Relaxed surfaces of GeZr2Sc2S8 (P21/c)

Miller indices refer to the conventional cell with roughly a = 7.4 Å, b = 13.6 Å, c = 11.5 Å, beta = 90.2°. A slab's termination, or an adsorbate's site, needn't be the most stable one. Unless it was free, the lattice is the bulk crystal's, which may come from another functional.

A (021) slab (8 Ge, 64 S, 16 Sc and 16 Zr atoms), relaxed in r2SCAN with the first 36 atoms held:
104
Lattice="7.4105 0 0 0.1529 27.2472 0 0 0 26.6173" pbc="T T F"
Sc 0.947 7.052 11.078
Sc 4.675 7.117 11.386
S 1.034 23.2 11.398
S 4.759 23.186 11.434
Sc 4.636 0.206 11.556
S 2.732 8.855 11.652
Zr 1.044 13.407 11.684
Zr 4.659 13.351 11.663
Sc 1.061 27.153 11.651
S 6.61 8.854 11.843
Ge 0.978 3.062 12.456
S 2.904 20.413 12.675
S 6.572 1.459 12.843
S 6.571 20.323 12.752
S 2.694 1.292 12.938
S 6.568 12.196 12.926
S 2.842 12.172 12.956
Ge 6.547 17.941 13.188
Ge 1.016 9.307 13.429
S 0.996 15.051 13.691
S 4.721 15.075 13.661
S 4.869 25.955 13.679
S 0.991 25.788 13.774
S 4.659 6.834 13.943
S 0.993 6.924 13.865
Ge 6.585 24.185 14.161
S 0.953 18.393 14.774
Zr 6.52 13.84 14.933
Sc 6.502 0.094 14.966
Zr 2.905 13.896 14.954
S 4.831 18.392 14.966
Sc 2.927 27.041 15.061
S 6.529 4.047 15.219
S 2.804 4.061 15.183
Sc 2.889 20.13 15.231
Sc 6.617 20.195 15.539
S 0.962 4.152 7.613
S 4.676 4.719 7.742
S 0.834 16.179 7.764
S 4.878 16.22 7.762
Ge 6.537 14.49 8.003
S 4.748 23.962 8.009
S 1.051 24.119 7.955
Ge 1.035 26.395 8.481
S 0.934 8.269 8.847
Zr 2.884 3.794 9.099
Zr 6.455 3.785 9.105
S 4.694 8.241 9.094
Sc 2.845 16.769 9.218
S 6.599 21.016 9.246
S 2.883 21.067 9.222
Sc 6.58 17.151 9.397
Sc 2.798 9.867 9.462
Sc 6.542 9.869 9.612
Zr 6.532 23.518 9.619
Zr 2.979 23.59 9.637
S 4.661 2.063 9.777
S 0.974 11.662 9.829
S 4.686 11.668 9.789
S 0.976 2.199 10.222
S 6.659 26.131 10.217
S 2.87 26.172 10.184
S 6.548 14.813 10.491
S 2.863 14.746 10.574
S 4.611 18.139 10.578
S 1.116 18.172 10.559
S 2.822 5.32 11.02
S 6.513 5.299 11.038
Zr 4.694 20.598 10.953
Zr 1.083 20.682 10.989
Zr 6.48 6.565 15.628
S 1.05 21.948 15.58
S 4.741 21.927 15.598
Zr 2.87 6.649 15.664
S 2.952 9.108 16.04
S 4.701 12.501 16.043
S 6.447 9.075 16.058
S 1.016 12.435 16.126
S 0.904 1.116 16.4
S 4.694 1.075 16.434
S 6.587 25.048 16.396
S 2.877 15.579 16.829
S 6.589 15.585 16.789
S 2.903 25.184 16.84
Zr 1.031 3.73 16.999
Zr 4.584 3.657 16.98
Sc 1.021 17.379 17.005
Sc 0.983 10.096 17.221
Sc 4.765 17.381 17.156
S 0.965 6.231 17.371
S 4.681 6.18 17.396
Sc 4.718 10.478 17.399
S 2.869 19.006 17.523
Zr 1.108 23.462 17.512
Zr 4.68 23.453 17.519
S 6.629 18.978 17.77
Ge 6.529 0.852 18.137
S 2.815 3.285 18.609
Ge 1.027 12.757 18.614
S 6.512 3.128 18.662
S 2.685 11.027 18.855
S 6.729 11.068 18.853
S 2.887 22.529 18.875
S 6.602 23.095 19.004

A (001) slab (4 Ge, 32 S, 8 Sc and 8 Zr atoms), relaxed in r2SCAN:
52
Lattice="7.4105 0 0 0 13.7276 0 0 0 25.7924" pbc="T T F"
Ge 6.414 13.126 7.111
S 6.46 1.69 7.351
S 2.838 2.185 7.582
S 2.785 6.442 8.705
S 6.508 6.453 8.684
S 0.875 12.6 8.655
S 4.673 12.743 8.812
Sc 1.024 1.407 8.912
Sc 4.559 1.583 9.092
Zr 0.941 8.039 9.424
Zr 4.644 8.039 9.393
S 2.796 9.757 9.379
S 6.491 9.751 9.477
S 0.945 3.838 10.408
S 4.654 3.897 10.447
Sc 2.767 12.166 10.467
Sc 6.515 12.239 10.519
S 2.714 0.927 10.89
S 6.597 1.019 10.856
Zr 2.834 5.399 11.193
Zr 6.468 5.397 11.164
S 0.95 7.178 11.664
S 4.643 7.21 11.655
Ge 0.922 2.042 12.117
S 0.951 11.624 12.215
S 4.626 11.628 12.2
S 2.822 4.764 13.593
S 6.497 4.76 13.577
Ge 6.526 8.905 13.676
S 2.806 0.346 14.137
S 6.498 0.314 14.129
Zr 0.981 12.261 14.629
Zr 4.614 12.262 14.6
S 4.735 7.791 14.902
S 0.852 7.883 14.937
Sc 4.681 5.302 15.325
Sc 0.934 5.375 15.273
S 2.795 10.761 15.345
S 6.503 10.702 15.384
S 0.958 2.887 16.316
Zr 2.805 1.176 16.399
Zr 6.507 1.175 16.368
S 4.653 2.894 16.414
Sc 2.889 8.447 16.701
Sc 6.425 8.271 16.88
S 2.776 5.879 16.98
S 6.573 5.736 17.138
S 0.94 13.317 17.108
S 4.664 13.306 17.087
S 4.611 9.049 18.21
S 0.989 8.554 18.441
Ge 1.035 6.263 18.682

A (010) slab (4 Ge, 32 S, 8 Sc and 8 Zr atoms), relaxed in r2SCAN with the first 22 atoms held:
52
Lattice="7.4105 0 0 0.0764 11.7682 0 0 0 27.8795" pbc="T T F"
S 2.732 6.814 11.479
S 6.61 6.91 11.645
Zr 6.443 1.006 11.802
Zr 2.828 1.065 11.792
Sc 0.947 4.968 11.892
Sc 4.675 5.179 12.125
S 2.832 3.447 12.605
S 6.489 3.43 12.593
Ge 1.016 8.1 12.787
S 4.621 0.339 13.403
S 0.955 0.377 13.516
S 0.993 6.261 14.364
S 4.659 6.223 14.476
Ge 0.978 2.216 15.093
S 2.87 9.331 15.275
S 6.527 9.314 15.287
Sc 4.713 11.063 15.754
Sc 0.985 10.852 15.987
Zr 2.866 6.949 16.088
Zr 6.482 6.89 16.078
S 6.572 1.026 16.234
S 2.694 0.93 16.4
S 6.556 11.507 7.542
S 2.882 11.337 7.581
Ge 6.514 1.918 8.397
S 0.975 8.241 8.389
S 4.686 8.219 8.362
Sc 2.805 6.561 9.076
Zr 1.077 10.629 9.064
Zr 4.648 10.58 9.097
Sc 6.54 6.652 9.207
S 0.93 4.893 9.321
S 4.701 4.971 9.551
S 0.888 1.46 10.042
S 4.667 1.477 10.023
S 2.844 10.391 10.919
S 6.583 10.387 10.881
S 2.806 4.507 16.961
S 6.545 4.503 16.998
S 0.926 7.344 17.838
S 4.706 7.361 17.856
S 4.739 10.855 18.328
S 0.968 10.777 18.558
Sc 6.501 0.768 18.672
Sc 2.767 0.677 18.803
Zr 1.038 4.744 18.816
Zr 4.609 4.696 18.782
S 4.648 2.335 19.518
S 0.937 2.357 19.491
Ge 6.553 7.803 19.483
S 2.843 5.453 20.299
S 6.518 5.623 20.338

A (120) slab (12 Ge, 96 S, 24 Sc and 24 Zr atoms), relaxed in r2SCAN with the first 66 atoms held:
156
Lattice="11.7684 0 0 -0.0963 20.2015 0 0 0 30.1492" pbc="T T F"
Sc 11.046 0.933 12.006
S 2.412 6.161 12.21
S 11.337 8.755 12.221
Zr 10.637 11.298 12.215
S 10.259 13.791 12.238
Ge 8.01 16.379 12.366
S 4.889 11.413 12.536
S 6.735 14.225 12.578
Ge 3.614 9.259 12.748
S 1.365 11.847 12.876
Zr 0.987 14.34 12.898
S 0.287 16.883 12.893
S 9.212 19.477 12.904
Sc 0.675 4.504 13.108
Sc 6.746 9.831 13.438
S 7.298 2.326 13.502
S 3.369 14.901 13.487
S 6.172 17.459 13.515
Zr 6.787 20.037 13.464
S 0.924 20.049 13.666
S 10.821 2.632 13.961
Zr 4.801 2.942 14.099
S 5.515 5.356 14.06
Ge 2.126 17.946 14.057
S 4.453 0.403 14.171
S 8.296 7.992 14.187
Sc 5.113 13.232 14.379
S 2.419 3.486 14.704
S 10.289 11.032 14.741
Sc 10.762 18.59 14.68
S 11.399 6.085 14.847
Zr 10.721 8.507 14.787
S 4.816 8.708 14.814
S 6.856 11.493 15.335
S 0.273 14.116 15.302
S 1.383 9.169 15.408
Zr 0.951 11.694 15.362
S 9.254 16.715 15.445
Sc 0.91 1.611 15.469
Sc 6.559 6.97 15.77
S 3.376 12.21 15.963
Zr 6.871 17.259 16.05
S 7.22 19.798 15.978
Ge 9.546 2.255 16.092
S 6.157 14.845 16.089
S 0.851 17.57 16.189
S 10.748 0.153 16.483
S 5.501 2.742 16.634
S 4.375 17.876 16.647
Zr 4.885 0.165 16.686
S 8.303 5.3 16.663
Sc 4.926 10.371 16.711
Sc 10.998 15.698 17.042
S 2.46 0.724 17.245
S 11.385 3.319 17.257
Zr 10.685 5.861 17.251
S 10.307 8.355 17.273
Ge 8.058 10.942 17.401
S 4.937 5.976 17.571
S 6.783 8.789 17.614
Ge 3.662 3.822 17.783
S 1.413 6.41 17.911
Zr 1.035 8.903 17.934
S 0.335 11.446 17.928
S 9.26 14.041 17.939
Sc 0.626 19.269 18.143
S 5.48 16.865 7.372
S 6.799 7.478 7.709
S 0.922 17.497 7.704
S 0.294 1.551 7.822
S 3.839 20.108 7.868
S 9.312 5.002 8.132
S 1.249 4.532 8.156
Ge 3.57 15.762 8.311
Zr 1.494 19.776 8.287
S 6.291 2.844 8.508
S 11.572 7.646 8.474
Zr 6.865 5.178 8.703
Sc 6.916 15.38 8.737
S 5.633 10.759 8.932
S 8.249 13.302 8.912
Ge 2.183 2.618 9.045
S 4.3 5.851 9.229
Zr 5.175 8.451 9.226
Sc 5.099 18.628 9.261
Sc 10.971 3.557 9.419
S 9.961 16.349 9.548
S 2.72 8.781 9.632
Ge 9.68 6.847 9.676
S 11.236 11.553 9.721
S 4.936 14.226 9.67
Sc 1.627 6.325 9.797
Zr 10.462 13.961 9.865
Sc 0.46 9.369 9.989
Zr 0.486 17.023 10.111
S 1.168 14.574 10.263
S 3.304 17.221 10.296
S 9.34 1.89 10.423
S 6.827 17.076 10.433
S 0.621 19.473 10.534
Sc 6.486 12.261 10.634
Zr 6.918 2.437 10.863
S 6.132 0.036 11.018
S 11.141 5.475 11.024
S 7.292 5.035 11.091
S 0.95 2.662 11.219
S 4.424 3.075 11.63
Zr 4.776 5.549 11.687
S 5.559 8.133 11.697
S 8.259 10.813 11.679
Sc 4.936 15.763 11.72
Sc 6.736 4.439 18.429
S 3.414 9.389 18.47
S 6.113 12.068 18.452
Zr 6.897 14.652 18.463
S 7.248 17.127 18.519
S 10.722 17.54 18.93
S 0.531 14.727 19.125
S 4.38 15.166 19.058
S 5.54 20.166 19.131
Zr 4.755 17.765 19.286
Sc 5.186 7.94 19.515
S 11.051 0.729 19.615
S 4.845 3.126 19.716
S 2.332 18.311 19.726
S 8.368 2.981 19.853
S 10.504 5.628 19.887
Zr 11.186 3.179 20.039
Sc 11.212 10.833 20.16
Zr 1.211 6.24 20.284
S 0.436 8.648 20.428
Sc 10.045 13.876 20.352
S 6.736 5.976 20.479
S 8.952 11.42 20.517
Ge 1.992 13.355 20.473
S 1.711 3.853 20.601
Sc 0.701 16.645 20.73
Sc 6.573 1.573 20.888
Zr 6.498 11.75 20.923
S 7.372 14.351 20.92
Ge 9.489 17.584 21.104
S 3.424 6.9 21.237
S 6.039 9.443 21.217
Sc 4.756 4.821 21.412
Zr 4.807 15.023 21.446
S 5.382 17.358 21.641
S 0.1 12.555 21.675
Ge 8.102 4.439 21.838
Zr 10.178 0.425 21.862
S 2.361 15.2 22.018
S 10.423 15.669 21.993
S 7.833 0.093 22.281
S 11.378 18.651 22.327
S 10.75 2.704 22.445
S 4.873 12.724 22.44
S 6.192 3.337 22.777

A (120) slab (16 Ge, 128 S, 32 Sc and 32 Zr atoms), relaxed in r2SCAN with the first 64 atoms held:
208
Lattice="11.7684 0 0 -0.0963 20.2015 0 0 0 35.1847" pbc="T T F"
S 2.419 3.486 14.704
S 10.289 11.032 14.741
Sc 10.762 18.59 14.68
S 11.399 6.085 14.847
Zr 10.721 8.507 14.787
S 4.816 8.708 14.814
S 6.856 11.493 15.335
S 0.273 14.116 15.302
S 1.383 9.169 15.408
Zr 0.951 11.694 15.362
S 9.254 16.715 15.445
Sc 0.91 1.611 15.469
Sc 6.559 6.97 15.77
S 3.376 12.21 15.963
Zr 6.871 17.259 16.05
S 7.22 19.798 15.978
Ge 9.546 2.255 16.092
S 6.157 14.845 16.089
S 0.851 17.57 16.189
S 10.748 0.153 16.483
S 5.501 2.742 16.634
S 4.375 17.876 16.647
Zr 4.885 0.165 16.686
S 8.303 5.3 16.663
Sc 4.926 10.371 16.711
Sc 10.998 15.698 17.042
S 2.46 0.724 17.245
S 11.385 3.319 17.257
Zr 10.685 5.861 17.251
S 10.307 8.355 17.273
Ge 8.058 10.942 17.401
S 4.937 5.976 17.571
S 6.783 8.789 17.614
Ge 3.662 3.822 17.783
S 1.413 6.41 17.911
Zr 1.035 8.903 17.934
S 0.335 11.446 17.928
S 9.26 14.041 17.939
Sc 0.626 19.269 18.143
Sc 6.794 4.394 18.473
S 3.418 9.465 18.522
Zr 6.835 14.6 18.499
S 7.249 17.091 18.538
S 6.22 12.023 18.55
S 0.972 14.612 18.702
S 10.773 17.397 18.996
Ge 2.174 12.509 19.093
Zr 4.753 17.707 19.135
S 5.467 20.121 19.096
S 8.345 2.555 19.222
S 4.405 15.168 19.207
Sc 5.162 7.795 19.415
Sc 10.81 13.154 19.716
S 2.37 18.251 19.739
Zr 10.769 3.071 19.823
S 4.864 3.271 19.85
S 10.337 5.596 19.777
S 11.448 0.648 19.883
S 0.321 8.68 20.337
S 1.432 3.733 20.443
S 6.904 6.057 20.37
Zr 0.999 6.258 20.398
S 9.302 11.279 20.481
Sc 0.862 16.376 20.504
S 5.653 16.904 7.426
S 6.844 7.485 7.699
S 0.869 17.529 7.665
S 0.359 1.588 7.816
S 3.854 20.084 7.915
S 9.357 5.025 8.137
S 1.283 4.583 8.181
Ge 3.716 15.759 8.27
Zr 1.504 19.775 8.302
S 6.321 2.866 8.463
S 11.626 7.7 8.504
Zr 6.906 5.197 8.699
Sc 7.123 15.485 8.843
S 5.637 10.76 8.894
S 8.242 13.277 8.922
Ge 2.24 2.658 9.02
Zr 5.225 8.453 9.227
S 4.344 5.865 9.252
Sc 5.143 18.601 9.297
Sc 11.016 3.571 9.419
S 9.876 16.326 9.509
S 5.044 14.269 9.642
Ge 9.728 6.878 9.67
S 2.778 8.806 9.69
Sc 1.673 6.372 9.835
S 11.167 11.581 9.771
Sc 0.516 9.471 9.975
Zr 10.378 13.94 10.004
Zr 0.427 17.003 10.036
S 3.309 17.19 10.249
S 1.086 14.567 10.254
S 9.369 1.897 10.416
S 0.591 19.452 10.531
Sc 6.475 12.258 10.612
S 6.875 17.113 10.59
Zr 6.934 2.43 10.808
S 6.143 0.048 11.018
S 11.185 5.499 11.026
S 7.331 5.02 11.09
S 0.979 2.633 11.207
S 4.449 3.08 11.617
S 8.213 10.758 11.649
Zr 4.827 5.545 11.713
S 5.651 8.111 11.692
Sc 4.966 15.758 11.691
Sc 11.041 0.935 12.027
S 11.353 8.857 12.177
S 2.474 6.183 12.253
Zr 10.543 11.231 12.303
S 10.141 13.81 12.385
S 4.88 11.397 12.506
S 6.742 14.188 12.585
Ge 8.031 16.374 12.64
Ge 3.682 9.201 12.668
S 0.27 16.878 12.809
S 1.322 11.884 12.857
Zr 0.951 14.371 12.889
S 9.202 19.413 12.895
Sc 0.708 4.465 13.033
S 7.301 2.303 13.439
S 3.344 14.877 13.383
Sc 6.761 9.825 13.468
Zr 6.791 20.079 13.458
S 6.092 17.446 13.59
S 0.923 20.028 13.722
S 10.822 2.637 13.959
Zr 4.821 2.916 14.088
S 5.535 5.312 14.114
Ge 2.076 17.935 14.061
S 4.452 0.376 14.169
S 8.305 8.024 14.256
Sc 5.124 13.207 14.365
Sc 6.596 1.558 20.82
S 3.415 6.741 20.929
S 7.269 14.389 21.015
S 6.186 9.453 21.071
Zr 6.899 11.849 21.097
Ge 9.548 17.031 21.124
S 0.898 12.128 21.226
S 10.701 14.938 21.462
S 5.532 17.52 21.595
Sc 4.96 4.94 21.717
S 4.419 12.462 21.745
Zr 4.833 14.887 21.727
S 8.28 20.09 21.802
Sc 11.012 10.3 22.152
Zr 10.769 0.394 22.296
S 10.398 2.881 22.327
S 2.423 15.553 22.29
S 11.354 18.088 22.376
Ge 8.038 5.564 22.517
Ge 3.593 18.592 22.545
S 4.978 0.577 22.599
S 6.84 3.368 22.679
S 1.579 0.955 22.8
Zr 1.177 3.533 22.881
S 9.246 8.582 22.932
S 0.367 5.908 23.008
Sc 0.679 13.83 23.158
S 3.507 4.006 23.535
S 6.069 6.654 23.492
Zr 6.893 9.22 23.472
Sc 6.658 19.208 23.494
S 7.271 11.685 23.568
S 10.742 12.132 23.977
S 4.389 9.745 24.095
S 0.536 9.265 24.158
S 5.578 14.716 24.166
Zr 4.786 12.335 24.377
Sc 5.245 2.507 24.573
S 4.749 17.853 24.595
S 11.033 15.514 24.653
S 2.352 12.868 24.768
S 10.634 0.198 24.931
S 8.315 17.776 24.936
Zr 11.197 17.963 25.149
Zr 1.342 0.825 25.181
Sc 11.204 5.294 25.21
S 0.553 3.184 25.413
Sc 10.047 8.393 25.35
S 6.677 0.496 25.543
S 8.942 5.959 25.495
Ge 1.993 7.887 25.515
S 1.748 18.641 25.676
Sc 0.704 11.194 25.765
S 7.377 8.9 25.933
Sc 6.481 16.366 25.888
Zr 6.495 6.312 25.958
Ge 9.48 12.107 26.165
S 3.478 1.488 26.263
S 6.083 4.005 26.291
Sc 4.501 19.481 26.342
Zr 4.814 9.568 26.485
S 0.094 7.065 26.681
S 5.399 11.899 26.721
Zr 10.12 15.192 26.883
Ge 7.908 19.208 26.915
S 2.363 9.74 27.048
S 10.437 10.182 27.004
S 7.77 14.882 27.27
S 11.361 13.177 27.369
S 4.877 7.28 27.486
S 10.755 17.437 27.519
S 5.971 18.062 27.759

A (110) slab (8 Ge, 64 S, 16 Sc and 16 Zr atoms), relaxed in r2SCAN with the first 47 atoms held:
104
Lattice="11.7684 0 0 -0.0481 15.6 0 0 0 28.8917" pbc="T T F"
Zr 4.801 2.47 11.714
Sc 4.926 10.344 11.789
S 9.26 14.214 11.766
Sc 6.559 6.821 11.995
S 2.419 3.18 12.111
Zr 6.835 14.924 12.116
Ge 8.058 11.108 12.257
S 0.972 15.001 12.303
S 4.453 0.09 12.602
S 0.335 11.755 12.593
S 10.307 8.617 12.971
S 6.22 12.501 12.996
S 6.783 9.138 13.153
Sc 0.91 1.652 13.44
S 8.303 5.529 13.379
Zr 1.035 9.35 13.419
Ge 2.174 13.137 13.352
Sc 10.81 13.948 13.734
Ge 9.546 2.463 13.822
Zr 10.685 6.25 13.755
S 3.418 10.071 13.795
S 4.937 6.462 14.021
S 5.501 3.099 14.178
S 1.413 6.983 14.203
S 11.385 3.845 14.581
S 7.268 15.51 14.572
S 10.748 0.599 14.871
Ge 3.662 4.492 14.917
Zr 4.885 0.676 15.058
S 9.302 12.42 15.063
Sc 5.162 8.779 15.179
S 2.46 1.386 15.408
Sc 6.794 5.256 15.385
Zr 6.919 13.13 15.46
S 0.899 13.469 15.491
S 0.321 9.914 15.766
S 4.423 13.906 15.826
S 10.337 6.814 16.231
S 6.205 10.858 16.276
S 6.904 7.442 16.644
Zr 0.999 7.641 16.605
S 8.345 3.757 16.688
Sc 0.723 0.108 16.792
Sc 11.046 11.972 16.903
S 3.424 8.323 17.007
Zr 10.769 4.439 17.09
S 4.864 4.638 17.051
S 5.442 10.357 7.333
S 6.774 3.074 7.425
S 5.355 6.556 7.671
S 9.213 0.478 8.569
Zr 4.994 4.231 8.621
Ge 3.252 7.144 8.572
S 2.547 4.895 8.778
Sc 6.355 8.673 8.85
Sc 5.315 12.145 8.882
Zr 7.02 1.168 8.992
S 0.797 1.59 9.028
S 10.754 9.948 9.076
S 0.183 13.356 9.32
S 4.379 1.855 9.417
S 6.113 14.43 9.671
S 8.235 7.501 10.147
Zr 0.801 11.27 10.121
Sc 11.086 0.006 10.157
S 6.918 10.828 10.187
Sc 0.757 3.53 10.319
S 3.361 11.701 10.318
Zr 10.684 8.048 10.623
S 4.694 8.088 10.635
S 5.701 4.696 10.921
S 1.373 8.764 11.051
S 11.31 5.719 11.304
S 7.321 1.708 11.417
S 10.797 2.16 11.766
S 1.483 5.201 17.455
S 5.564 1.19 17.588
S 7.308 13.737 17.84
S 11.473 2.173 17.908
S 10.71 14.254 18.161
Zr 4.836 14.464 18.157
Sc 5.096 6.725 18.372
Sc 6.833 3.342 18.527
S 9.284 10.832 18.519
Zr 6.712 11.328 18.594
S 2.447 15.175 18.636
S 1.113 11.603 18.696
Ge 8.008 7.566 18.822
S 0.459 8.215 19.254
S 10.344 5.142 19.433
Ge 2.845 8.881 19.431
S 6.216 9.014 19.504
S 6.844 5.617 19.703
S 4.831 12.458 19.668
Zr 1.046 5.674 19.806
Sc 0.747 13.829 19.795
Sc 11.156 10.616 19.989
S 8.364 2.261 20.17
Zr 10.766 2.615 20.192
S 3.331 6.709 20.269
Ge 9.629 14.482 20.433
S 11.431 0.299 21.066
S 0.983 3.77 21.281
S 10.964 12.6 21.42
